Relaxed structures from a DFT study of interstitial B at the 1/2⟨111⟩ edge dislocation in W (Im-3m)

They can include metastable forms and reference structures, such as a clean host or a free molecule. Learned potentials proposed many of the starting structures, and made any amorphous part.

The defect in the dipole's cell (BW609), relaxed in PBEsol with the first 428 atoms held:
610
Lattice="39.8148 0 0 0.4843 31.2347 -2.5757 0 0 7.7272" pbc="T T T"
W 19.298 15.622 -1.289
W 0.711 15.689 -1.291
W 3.355 15.82 -1.294
W 16.659 15.759 -1.286
W 6.01 15.929 -1.294
W 14.012 15.882 -1.284
W 8.679 15.984 -1.291
W 11.351 15.967 -1.287
W 0.592 20.234 -1.29
W 3.272 20.339 -1.292
W 16.762 20.297 -1.286
W 5.967 20.417 -1.292
W 11.377 20.444 -1.288
W 14.076 20.389 -1.286
W 8.672 20.455 -1.29
W 3.152 24.807 -1.289
W 16.925 24.777 -1.291
W 5.909 24.88 -1.291
W 8.663 24.918 -1.29
W 11.415 24.911 -1.289
W 14.168 24.861 -1.289
W 40.011 29.091 -1.287
W 3.028 29.21 -1.289
W 17.08 29.177 -1.29
W 5.849 29.31 -1.29
W 14.257 29.289 -1.29
W 8.653 29.368 -1.291
W 11.45 29.361 -1.29
W 5.374 9.097 -0.057
W 7.901 9.272 -0.063
W 0.574 0.068 -0.001
W 17.627 0.074 -0.002
W 3.426 0.197 -0.001
W 14.772 0.211 -0.003
W 6.273 0.311 -0.003
W 11.928 0.324 0
W 9.102 0.365 -0.002
W 26.237 4.12 -0.001
W 29.012 4.095 0
W 31.789 4.123 0.001
W 23.455 4.192 0
W 34.573 4.195 0
W 20.657 4.295 0.002
W 37.372 4.295 -0.003
W 0.37 4.408 -0.006
W 17.84 4.415 0.005
W 3.21 4.536 -0.01
W 14.991 4.553 0.006
W 6.105 4.687 -0.01
W 12.079 4.715 -0.001
W 9.093 4.819 0
W 23.569 8.638 -0.002
W 26.292 8.576 -0.002
W 29.019 8.553 -0.001
W 31.748 8.574 0.001
W 34.474 8.634 0.002
W 20.855 8.729 0.001
W 37.193 8.722 -0.002
W 18.154 8.838 0.008
W 39.901 8.827 -0.008
W 2.76 8.949 -0.023
W 15.489 8.968 0.026
W 10.375 9.293 0.041
W 31.713 13.048 0.002
W 23.664 13.137 -0.005
W 26.338 13.055 -0.004
W 34.39 13.124 0.003
W 37.052 13.234 0.002
W 21.007 13.252 -0.003
W 18.364 13.384 -0.001
W 39.701 13.363 0
W 2.523 13.502 -0.004
W 15.731 13.528 0.002
W 5.157 13.643 -0.005
W 7.801 13.742 -0.004
W 13.098 13.666 0.002
W 10.452 13.753 0
W 18.472 17.949 0.001
W 39.592 17.923 -0.003
W 2.43 18.047 -0.005
W 5.097 18.148 -0.005
W 15.82 18.071 0.002
W 7.779 18.21 -0.003
W 10.468 18.217 0
W 13.151 18.166 0.002
W 2.308 22.552 -0.002
W 5.031 22.632 -0.004
W 15.933 22.578 -0.001
W 7.758 22.681 -0.003
W 10.486 22.687 -0.001
W 13.212 22.651 0
W 18.875 26.91 -0.005
W 2.158 26.983 0
W 16.072 27.02 -0.002
W 4.952 27.076 -0.002
W 7.733 27.134 -0.003
W 10.508 27.145 -0.002
W 13.285 27.104 -0.001
W 38.972 31.217 -0.001
W 12.895 9.13 0.063
W 7.845 6.914 1.249
W 22.458 2.027 1.288
W 36.509 2.071 1.286
W 19.623 2.152 1.289
W 39.346 2.193 1.285
W 2.385 2.325 1.284
W 16.77 2.29 1.288
W 13.895 2.44 1.286
W 5.261 2.468 1.286
W 8.141 2.579 1.282
W 11.014 2.568 1.288
W 28.098 6.325 1.287
W 30.85 6.332 1.288
W 22.591 6.436 1.289
W 25.346 6.362 1.287
W 33.605 6.383 1.288
W 19.829 6.534 1.292
W 36.365 6.465 1.286
W 17.058 6.646 1.3
W 39.13 6.564 1.281
W 2.091 6.674 1.271
W 4.908 6.789 1.259
W 14.248 6.765 1.31
W 11.331 6.902 1.325
W 25.418 10.831 1.284
W 28.12 10.79 1.286
W 30.826 10.796 1.288
W 33.528 10.847 1.29
W 22.728 10.913 1.284
W 36.219 10.936 1.29
W 20.054 11.022 1.287
W 38.894 11.047 1.287
W 17.401 11.149 1.293
W 1.731 11.175 1.279
W 4.355 11.326 1.27
W 14.775 11.3 1.302
W 6.958 11.479 1.267
W 9.565 11.543 1.288
W 12.173 11.461 1.306
W 20.178 15.576 1.285
W 38.766 15.598 1.287
W 1.592 15.734 1.284
W 17.539 15.714 1.289
W 14.896 15.844 1.292
W 4.239 15.86 1.281
W 12.24 15.945 1.29
W 6.899 15.955 1.283
W 9.57 15.986 1.287
W 1.483 20.271 1.284
W 17.653 20.261 1.288
W 4.169 20.369 1.283
W 6.868 20.435 1.285
W 12.278 20.431 1.289
W 14.973 20.361 1.29
W 9.574 20.457 1.287
W 1.309 24.746 1.289
W 17.845 24.745 1.283
W 4.072 24.835 1.286
W 15.086 24.836 1.286
W 6.828 24.898 1.285
W 9.58 24.921 1.286
W 12.332 24.899 1.287
W 1.141 29.131 1.288
W 18.025 29.135 1.285
W 3.97 29.246 1.286
W 6.786 29.336 1.285
W 12.383 29.343 1.285
W 15.196 29.255 1.286
W 9.586 29.374 1.285
W 3.644 8.994 2.544
W 6.228 9.16 2.504
W 8.746 9.3 2.54
W 18.579 0.028 2.575
W 1.525 0.112 2.575
W 4.377 0.238 2.574
W 15.724 0.166 2.573
W 7.218 0.338 2.571
W 12.874 0.291 2.574
W 10.042 0.362 2.574
W 27.163 4.106 2.575
W 29.937 4.099 2.576
W 32.716 4.143 2.576
W 24.384 4.164 2.575
W 35.505 4.226 2.575
W 21.591 4.258 2.577
W 38.308 4.331 2.572
W 1.313 4.449 2.568
W 18.781 4.373 2.579
W 15.946 4.505 2.583
W 4.167 4.583 2.566
W 7.089 4.737 2.574
W 13.058 4.661 2.581
W 10.076 4.81 2.566
W 24.476 8.614 2.573
W 27.2 8.563 2.574
W 29.928 8.555 2.576
W 32.656 8.59 2.577
W 21.758 8.696 2.575
W 35.381 8.661 2.577
W 19.052 8.8 2.581
W 38.098 8.755 2.572
W 0.982 8.865 2.564
W 16.375 8.921 2.593
W 13.754 9.07 2.625
W 11.222 9.255 2.642
W 27.232 13.038 2.573
W 29.921 13.024 2.576
W 24.554 13.105 2.571
W 32.607 13.068 2.578
W 21.891 13.211 2.572
W 35.28 13.158 2.579
W 19.244 13.339 2.574
W 37.936 13.276 2.577
W 0.766 13.408 2.574
W 16.608 13.479 2.577
W 3.401 13.55 2.571
W 13.976 13.623 2.578
W 6.037 13.683 2.571
W 11.336 13.732 2.577
W 8.685 13.758 2.573
W 19.353 17.905 2.576
W 0.66 17.966 2.572
W 16.705 18.033 2.577
W 3.317 18.084 2.57
W 14.043 18.138 2.578
W 5.99 18.174 2.571
W 8.675 18.219 2.573
W 11.364 18.205 2.576
W 0.498 22.487 2.577
W 16.838 22.548 2.574
W 3.215 22.581 2.572
W 14.12 22.63 2.576
W 5.939 22.653 2.572
W 8.667 22.688 2.573
W 11.395 22.68 2.575
W 40.102 26.911 2.577
W 3.09 27.016 2.574
W 17.005 26.986 2.572
W 5.88 27.1 2.573
W 8.658 27.144 2.573
W 11.433 27.137 2.574
W 14.212 27.08 2.574
W 20.015 31.216 2.575
W 3.022 6.712 3.841
W 5.87 6.835 3.829
W 5.223 11.382 3.842
W 7.826 11.514 3.846
W 20.57 2.109 3.864
W 37.454 2.111 3.861
W 0.48 2.236 3.86
W 17.724 2.243 3.864
W 3.342 2.372 3.86
W 14.856 2.39 3.862
W 6.223 2.512 3.862
W 11.973 2.532 3.86
W 9.099 2.584 3.859
W 26.263 6.345 3.862
W 29.015 6.322 3.863
W 31.768 6.345 3.864
W 23.51 6.408 3.863
W 34.524 6.407 3.863
W 20.75 6.499 3.866
W 37.286 6.497 3.86
W 0.238 6.599 3.854
W 17.984 6.607 3.872
W 15.193 6.724 3.884
W 8.96 6.919 3.85
W 12.319 6.864 3.899
W 26.318 10.813 3.861
W 29.022 10.786 3.862
W 31.728 10.808 3.864
W 23.624 10.882 3.859
W 34.427 10.874 3.866
W 20.943 10.983 3.861
W 37.113 10.971 3.865
W 18.283 11.105 3.866
W 39.78 11.088 3.86
W 2.609 11.222 3.852
W 15.648 11.246 3.874
W 13.041 11.413 3.883
W 10.437 11.53 3.874
W 21.058 15.53 3.86
W 37.005 15.508 3.865
W 39.646 15.643 3.862
W 18.419 15.668 3.863
W 2.473 15.778 3.858
W 15.778 15.802 3.867
W 5.124 15.897 3.857
W 13.127 15.916 3.867
W 7.788 15.974 3.86
W 10.46 15.981 3.864
W 18.542 20.222 3.863
W 2.377 20.306 3.859
W 15.868 20.331 3.865
W 5.068 20.395 3.859
W 7.77 20.447 3.861
W 13.178 20.412 3.865
W 10.476 20.453 3.863
W 2.231 24.778 3.863
W 16.005 24.808 3.861
W 4.99 24.859 3.861
W 7.746 24.911 3.861
W 10.498 24.919 3.862
W 13.25 24.882 3.862
W 18.971 29.092 3.86
W 2.086 29.171 3.863
W 16.137 29.217 3.861
W 4.91 29.28 3.861
W 13.319 29.319 3.861
W 7.72 29.356 3.861
W 10.518 29.371 3.861
W 16.676 0.12 5.149
W 5.325 0.277 5.149
W 13.822 0.253 5.149
W 8.161 0.356 5.148
W 36.438 4.259 5.149
W 39.246 4.369 5.146
W 2.259 4.491 5.142
W 5.133 4.634 5.141
W 11.078 4.768 5.137
W 25.384 8.593 5.149
W 39.001 8.79 5.146
W 1.873 8.905 5.135
W 4.513 9.043 5.108
W 7.064 9.223 5.073
W 28.128 13.027 5.149
W 25.445 13.078 5.147
W 22.777 13.173 5.147
W 20.125 13.295 5.148
W 1.645 13.455 5.149
W 4.278 13.598 5.146
W 6.918 13.717 5.147
W 38.711 17.879 5.149
W 1.544 18.008 5.147
W 4.206 18.118 5.146
W 6.884 18.195 5.147
W 17.742 22.515 5.148
W 4.122 22.608 5.147
W 6.848 22.669 5.148
W 17.939 26.949 5.147
W 6.806 27.119 5.148
W 9.583 27.148 5.149
W 15.141 27.052 5.149
W 39.438 0.025 5.15
W 2.475 0.155 5.151
W 10.984 0.347 5.151
W 25.311 4.14 5.151
W 28.088 4.098 5.151
W 30.863 4.108 5.152
W 22.524 4.224 5.152
W 33.644 4.167 5.151
W 19.72 4.334 5.154
W 16.896 4.459 5.158
W 14.028 4.606 5.156
W 8.095 4.783 5.159
W 28.11 8.556 5.15
W 30.838 8.562 5.152
W 33.565 8.611 5.153
W 22.663 8.666 5.15
W 36.287 8.69 5.151
W 19.952 8.763 5.154
W 17.263 8.878 5.163
W 14.616 9.017 5.187
W 12.057 9.2 5.225
W 9.556 9.3 5.156
W 30.817 13.033 5.152
W 33.499 13.094 5.154
W 36.167 13.195 5.154
W 38.819 13.319 5.152
W 17.486 13.431 5.151
W 14.854 13.577 5.154
W 12.218 13.703 5.154
W 9.568 13.762 5.15
W 20.233 17.86 5.15
W 17.589 17.992 5.153
W 14.932 18.106 5.154
W 9.572 18.221 5.15
W 12.259 18.189 5.153
W 1.403 22.52 5.151
W 15.027 22.606 5.151
W 9.577 22.69 5.15
W 12.304 22.668 5.151
W 1.223 26.947 5.152
W 4.022 27.047 5.15
W 12.358 27.123 5.15
W 20.968 31.17 5.151
W 38.021 31.173 5.15
W 35.567 2.032 6.438
W 21.515 2.067 6.44
W 18.675 2.197 6.44
W 38.399 2.151 6.436
W 1.431 2.28 6.436
W 15.814 2.339 6.439
W 4.301 2.42 6.437
W 12.933 2.49 6.436
W 7.182 2.55 6.436
W 10.057 2.582 6.439
W 27.181 6.332 6.438
W 29.933 6.325 6.439
W 24.428 6.383 6.439
W 32.686 6.362 6.44
W 35.444 6.435 6.438
W 21.671 6.467 6.441
W 38.208 6.53 6.435
W 1.163 6.636 6.426
W 18.907 6.569 6.446
W 3.961 6.749 6.413
W 6.849 6.882 6.393
W 27.219 10.799 6.437
W 29.924 10.788 6.439
W 32.629 10.825 6.441
W 21.835 10.947 6.436
W 24.52 10.855 6.435
W 35.324 10.903 6.442
W 38.005 11.008 6.439
W 0.849 11.131 6.433
W 19.167 11.063 6.44
W 16.523 11.196 6.447
W 3.483 11.273 6.424
W 6.089 11.435 6.417
W 8.694 11.537 6.429
W 21.938 15.485 6.435
W 37.886 15.553 6.44
W 16.128 6.685 6.456
W 13.293 6.811 6.466
W 10.273 6.922 6.451
W 13.906 11.357 6.457
W 11.304 11.501 6.455
W 27.293 19.742 -1.294
W 29.906 19.705 -1.283
W 32.514 19.806 -1.286
W 24.688 19.888 -1.293
W 22.071 20.047 -1.287
W 35.121 19.965 -1.289
W 37.752 20.108 -1.291
W 19.428 20.179 -1.287
W 31.756 24.35 -1.277
W 25.214 24.432 -1.286
W 34.65 24.492 -1.289
W 22.445 24.559 -1.291
W 37.443 24.606 -1.289
W 0.391 24.713 -1.287
W 19.682 24.674 -1.291
W 28.536 28.645 -1.285
W 31.404 28.677 -1.306
W 25.649 28.762 -1.272
W 34.297 28.825 -1.303
W 22.772 28.912 -1.28
W 19.916 29.05 -1.289
W 37.166 28.966 -1.293
W 27.976 24.277 -1.082
W 29.024 13.022 -0.001
W 26.378 17.54 0.002
W 29.03 17.483 -0.001
W 31.68 17.523 -0.001
W 34.32 17.641 -0.003
W 23.742 17.667 0
W 21.111 17.811 0.001
W 36.953 17.784 -0.003
W 29.052 21.94 0.011
W 26.53 22.031 -0.029
W 31.551 22.008 0.038
W 23.969 22.224 -0.01
W 34.1 22.191 0.011
W 36.734 22.334 0.001
W 21.325 22.363 -0.003
W 18.641 22.479 -0.001
W 39.415 22.451 0
W 30.49 26.453 -0.026
W 33.471 26.612 -0.021
W 24.538 26.65 0.019
W 21.687 26.79 0.002
W 36.343 26.754 -0.006
W 39.168 26.874 -0.001
W 27.611 30.894 0
W 30.433 30.88 -0.002
W 24.771 30.996 0.007
W 33.268 30.965 -0.008
W 21.917 31.128 0.004
W 36.12 31.089 -0.006
W 27.463 26.525 0.067
W 32.775 24.397 1.249
W 25.277 1.925 1.289
W 28.079 1.869 1.288
W 30.874 1.885 1.286
W 33.683 1.963 1.286
W 25.469 15.328 1.284
W 28.136 15.262 1.287
W 30.808 15.269 1.288
W 33.473 15.344 1.29
W 22.819 15.441 1.285
W 36.124 15.462 1.289
W 28.161 19.712 1.283
W 30.776 19.725 1.295
W 25.553 19.828 1.283
W 33.382 19.851 1.291
W 22.945 19.996 1.287
W 35.996 20.014 1.286
W 20.311 20.137 1.289
W 38.635 20.151 1.285
W 29.585 24.34 1.282
W 26.201 24.377 1.323
W 23.374 24.519 1.29
W 35.595 24.53 1.283
W 20.603 24.637 1.286
W 38.365 24.643 1.287
W 26.61 28.728 1.314
W 29.493 28.656 1.291
W 32.377 28.74 1.263
W 23.729 28.864 1.3
W 35.257 28.875 1.276
W 20.866 29.004 1.29
W 38.117 29.008 1.285
W 27.372 21.987 2.543
W 31.535 26.54 2.521
W 27.261 17.512 2.576
W 29.912 17.485 2.577
W 24.621 17.622 2.578
W 32.562 17.556 2.573
W 35.199 17.688 2.574
W 21.989 17.764 2.577
W 37.832 17.831 2.573
W 29.862 21.946 2.583
W 32.396 22.058 2.6
W 24.836 22.17 2.559
W 34.973 22.241 2.581
W 22.215 22.321 2.572
W 19.54 22.442 2.574
W 37.625 22.374 2.575
W 28.516 26.432 2.597
W 25.515 26.595 2.598
W 22.636 26.746 2.58
W 34.445 26.664 2.557
W 37.291 26.797 2.572
W 19.809 26.872 2.574
W 28.552 30.876 2.579
W 31.375 30.899 2.577
W 25.72 30.956 2.585
W 34.218 31.005 2.569
W 22.869 31.082 2.581
W 37.071 31.132 2.571
W 31.021 24.295 3.696
W 33.338 28.776 3.849
W 26.213 1.901 3.866
W 29.009 1.865 3.865
W 31.808 1.905 3.862
W 23.399 1.991 3.865
W 34.624 1.996 3.862
W 26.357 15.298 3.861
W 29.027 15.257 3.862
W 31.698 15.287 3.865
W 23.701 15.4 3.86
W 34.358 15.38 3.865
W 29.033 19.702 3.862
W 26.426 19.789 3.862
W 31.645 19.759 3.871
W 23.819 19.946 3.863
W 34.251 19.909 3.866
W 21.193 20.092 3.864
W 36.872 20.064 3.861
W 39.521 20.193 3.86
W 27.231 24.337 3.856
W 33.763 24.447 3.856
W 24.322 24.481 3.863
W 21.524 24.598 3.862
W 36.524 24.568 3.864
W 18.762 24.71 3.86
W 39.286 24.678 3.864
W 30.45 28.65 3.863
W 27.583 28.663 3.882
W 24.691 28.812 3.879
W 36.214 28.921 3.855
W 21.818 28.96 3.867
W 39.065 29.051 3.863
W 33.441 17.597 5.149
W 36.075 17.737 5.149
W 28.222 21.954 5.145
W 25.697 22.125 5.13
W 23.097 22.275 5.142
W 20.437 22.403 5.149
B 29.455 23.96 5.124
W 29.493 26.284 5.15
W 32.506 26.55 5.127
W 35.398 26.712 5.146
W 32.32 30.926 5.147
W 35.169 31.046 5.145
W 28.145 17.492 5.152
W 30.797 17.5 5.15
W 25.5 17.579 5.152
W 22.866 17.716 5.152
W 30.712 21.968 5.167
W 33.242 22.145 5.168
W 35.851 22.289 5.156
W 38.518 22.413 5.152
W 26.484 26.532 5.182
W 23.582 26.701 5.156
W 20.748 26.832 5.15
W 38.229 26.836 5.15
W 26.668 30.917 5.156
W 29.492 30.866 5.152
W 23.82 31.038 5.158
W 27.146 1.882 6.442
W 29.941 1.871 6.44
W 32.744 1.931 6.438
W 24.339 1.957 6.442
W 27.246 15.277 6.437
W 29.917 15.259 6.44
W 32.586 15.312 6.441
W 24.584 15.361 6.436
W 35.242 15.42 6.441

The defect in the perfect supercell (BW216), relaxed in PBEsol with the first 30 atoms held:
217
Lattice="21.8559 0 0 10.9279 20.0759 3.8636 0 0 7.7272" pbc="T T T"
W 13.66 0 0
W 12.749 2.231 1.288
W 12.749 6.692 1.288
W 11.839 0 2.576
W 11.839 13.384 2.576
W 14.571 13.384 2.576
W 13.66 11.153 3.864
W 19.124 15.615 3.864
W 30.052 15.615 3.864
W 12.749 0 5.152
W 12.749 4.461 5.152
W 12.749 8.923 5.152
W 10.017 13.384 5.152
W 12.749 13.384 5.152
W 15.481 13.384 5.152
W 20.945 17.845 5.152
W 23.677 17.845 5.152
W 26.409 17.845 5.152
W 11.839 11.153 6.439
W 17.303 15.615 6.439
W 28.231 15.615 6.439
W 10.928 13.384 7.727
W 13.66 13.384 7.727
W 21.856 17.845 7.727
W 24.588 17.845 7.727
W 12.749 11.153 9.015
W 18.213 15.615 9.015
W 29.141 15.615 9.015
W 22.767 17.845 10.303
W 25.499 17.845 10.303
W 16.394 0.001 0
W 19.125 0.001 0.002
W 1.813 2.163 1.339
W 4.606 2.167 1.34
W 7.311 2.218 1.306
W 10.029 2.228 1.296
W 15.483 2.229 1.287
W 18.217 2.232 1.286
W 20.947 2.225 1.295
W 4.564 6.673 1.309
W 7.291 6.692 1.303
W 10.019 6.693 1.294
W 22.753 8.952 2.547
W 14.571 0 2.575
W 17.304 0.002 2.576
W 20.036 0.001 2.583
W 6.397 4.45 2.61
W 22.782 4.444 2.58
W 9.12 4.46 2.587
W 11.843 4.462 2.579
W 14.571 4.459 2.573
W 17.301 4.462 2.568
W 20.041 4.464 2.554
W 6.37 8.918 2.576
W 9.103 8.923 2.58
W 11.836 8.924 2.577
W 14.563 8.924 2.571
W 17.288 8.93 2.562
W 20.013 8.942 2.552
W 25.493 8.92 2.558
W 9.105 13.382 2.576
W 3.672 4.445 2.671
W 19.102 6.704 3.832
W 21.826 6.708 3.771
W 19.107 11.174 3.847
W 21.85 11.18 3.845
W 24.594 11.174 3.845
W 2.746 2.201 3.895
W 5.486 2.211 3.89
W 8.211 2.223 3.879
W 10.936 2.229 3.869
W 13.663 2.229 3.863
W 16.395 2.231 3.861
W 19.129 2.236 3.865
W 21.861 2.233 3.883
W 5.458 6.689 3.888
W 8.197 6.691 3.873
W 10.928 6.694 3.868
W 13.656 6.692 3.861
W 16.379 6.693 3.854
W 24.573 6.709 3.862
W 8.194 11.151 3.864
W 10.928 11.154 3.864
W 16.382 11.159 3.858
W 27.319 11.153 3.858
W 10.925 15.611 3.867
W 13.658 15.61 3.868
W 16.391 15.611 3.866
W 21.858 15.62 3.861
W 24.591 15.619 3.861
W 27.322 15.617 3.862
W 13.668 20.044 3.882
W 10.926 20.066 3.874
W 16.408 20.051 3.878
W 19.137 20.066 3.873
W 21.862 20.073 3.867
W 15.479 4.46 5.147
W 18.207 4.461 5.138
W 20.935 4.48 5.133
W 15.47 8.926 5.145
W 18.188 8.936 5.135
W 26.408 8.928 5.146
W 20.893 8.985 5.102
W 23.686 8.99 5.103
W 7.285 13.382 5.15
W 18.208 13.391 5.147
W 20.942 13.398 5.143
W 23.68 13.397 5.142
W 26.413 13.388 5.147
W 15.483 0 5.151
W 18.218 0.004 5.154
W 20.947 0.002 5.161
W 4.578 4.439 5.199
W 7.303 4.457 5.17
W 10.024 4.462 5.158
W 23.677 4.474 5.191
W 7.282 8.921 5.155
W 10.015 8.924 5.154
W 10.014 17.842 5.157
W 12.747 17.832 5.162
W 15.485 17.831 5.161
W 18.218 17.838 5.157
W 29.141 17.847 5.154
W 22.535 6.965 6.266
W 3.681 2.157 6.441
W 9.124 2.225 6.449
W 11.845 2.23 6.442
W 14.574 2.23 6.438
W 17.305 2.232 6.437
W 20.048 2.242 6.444
W 9.11 6.693 6.447
W 11.837 6.693 6.441
W 14.562 6.693 6.435
W 17.276 6.694 6.428
W 19.954 6.71 6.412
W 6.374 11.152 6.438
W 9.105 11.152 6.44
W 14.564 11.156 6.437
W 17.29 11.164 6.431
W 20.019 11.178 6.427
W 22.758 11.185 6.423
W 25.501 11.163 6.431
W 9.104 15.612 6.442
W 11.835 15.61 6.443
W 14.569 15.609 6.443
W 20.035 15.618 6.438
W 22.769 15.619 6.436
W 25.501 15.618 6.437
W 20.044 20.071 6.446
W 6.405 2.206 6.46
W 22.785 2.212 6.46
W 6.381 6.692 6.451
W 25.471 6.673 6.457
W 14.577 20.05 6.46
W 11.833 20.055 6.46
W 17.32 20.055 6.457
B 23.677 5.577 7.085
W 8.223 4.46 7.74
W 10.936 4.461 7.732
W 13.661 4.46 7.726
W 16.388 4.46 7.721
W 19.117 4.461 7.718
W 21.884 4.481 7.713
W 5.451 8.911 7.724
W 8.193 8.922 7.731
W 10.924 8.924 7.729
W 13.653 8.924 7.726
W 16.375 8.928 7.719
W 19.093 8.948 7.708
W 24.569 8.941 7.709
W 21.817 8.996 7.729
W 8.195 13.383 7.727
W 16.388 13.388 7.725
W 19.118 13.395 7.721
W 21.854 13.399 7.72
W 24.59 13.391 7.72
W 27.322 13.386 7.724
W 10.924 17.838 7.736
W 13.659 17.831 7.737
W 16.397 17.832 7.734
W 19.13 17.839 7.732
W 27.322 17.848 7.728
W 30.051 17.846 7.731
W 5.545 4.443 7.757
W 2.963 4.188 7.903
W 15.474 6.691 9.01
W 18.196 6.696 8.999
W 20.92 6.714 8.97
W 23.678 6.679 8.979
W 7.281 11.149 9.014
W 10.015 11.153 9.016
W 15.473 11.157 9.011
W 18.199 11.167 9.007
W 20.931 11.184 9.007
W 23.677 11.172 9.003
W 26.407 11.152 9.008
W 10.014 15.611 9.019
W 12.747 15.609 9.019
W 15.48 15.61 9.018
W 20.946 15.619 9.013
W 23.68 15.621 9.011
W 26.412 15.618 9.012
W 15.496 20.045 9.025
W 12.75 20.057 9.029
W 18.227 20.062 9.025
W 20.953 20.072 9.02
W 17.297 13.391 10.299
W 20.029 13.397 10.297
W 22.768 13.398 10.294
W 25.502 13.392 10.295
W 28.232 13.384 10.3
W 11.836 17.838 10.312
W 14.573 17.83 10.311
W 17.308 17.834 10.31
W 20.039 17.842 10.306
W 28.231 17.847 10.304
W 30.961 17.843 10.307
